Relaxed surfaces of ZnCdCl4 (P-42m)

Miller indices refer to the conventional cell with roughly a = 5.5 Å, c = 5.2 Å. A slab's termination, or an adsorbate's site, needn't be the most stable one. Unless it was free, the lattice is the bulk crystal's, which may come from another functional.

A (001) slab (3 Cd, 12 Cl and 3 Zn atoms), relaxed in r2SCAN+rVV10:
18
Lattice="5.4246 0 0 0 5.4246 0 0 0 27.841" pbc="T T F"
Cl 4.168 1.256 7.167
Cl 1.256 4.168 7.167
Zn 0 0 8.585
Cd 2.712 2.712 8.557
Cl 1.273 1.273 9.973
Cl 4.152 4.152 9.973
Cl 4.158 1.266 12.521
Cl 1.266 4.158 12.521
Zn 0 0 13.92
Cd 2.712 2.712 13.92
Cl 1.266 1.266 15.32
Cl 4.158 4.158 15.32
Cl 4.152 1.273 17.868
Cl 1.273 4.152 17.868
Zn 0 0 19.256
Cd 2.712 2.712 19.284
Cl 1.256 1.256 20.674
Cl 4.168 4.168 20.674

A (101) slab (8 Cd, 32 Cl and 8 Zn atoms), relaxed in r2SCAN+rVV10 with the first 18 atoms held:
48
Lattice="7.6058 0 0 0 10.8492 0 0 0 29.5894" pbc="T T F"
Cl 5.59 1.267 12.783
Cl 5.59 6.691 12.783
Zn 7.474 0 12.894
Zn 7.474 5.425 12.894
Cl 1.752 1.267 13.004
Cl 1.752 6.691 13.004
Cd 5.539 2.712 14.795
Cl 3.527 4.158 14.81
Cl 7.551 4.158 14.779
Cd 5.539 8.137 14.795
Cl 3.527 9.583 14.81
Cl 7.551 9.583 14.779
Cl 1.721 1.267 16.586
Cl 1.721 6.691 16.586
Zn 3.605 0 16.696
Zn 3.605 5.425 16.696
Cl 5.489 1.267 16.806
Cl 5.489 6.691 16.806
Cl 3.586 3.234 7.1
Cl 4.542 10.037 7.128
Zn 4.009 1.168 8.102
Cl 5.762 6.089 8.39
Cl 1.969 7.107 8.716
Cd 4.287 8.091 8.71
Zn 4.807 4.068 8.866
Cl 2.027 0.89 9.193
Cl 5.845 2.001 9.181
Cl 3.685 4.342 10.836
Cd 1.867 2.651 10.935
Cl 3.987 9.23 10.924
Cl 7.524 4.232 10.973
Cd 1.75 8.118 10.991
Cl 7.377 9.602 10.998
Cd 1.723 2.694 18.599
Cl 3.702 4.177 18.592
Cl 3.555 9.657 18.617
Cl 7.092 3.806 18.665
Cd 1.606 8.075 18.654
Cl 7.393 9.766 18.753
Cl 1.446 6.315 20.396
Cl 5.234 7.425 20.409
Zn 6.272 9.493 20.723
Cl 1.504 1.683 20.873
Cd 6.792 2.667 20.88
Cl 5.317 0.665 21.199
Zn 7.07 6.593 21.487
Cl 6.537 4.612 22.462
Cl 7.492 8.658 22.49
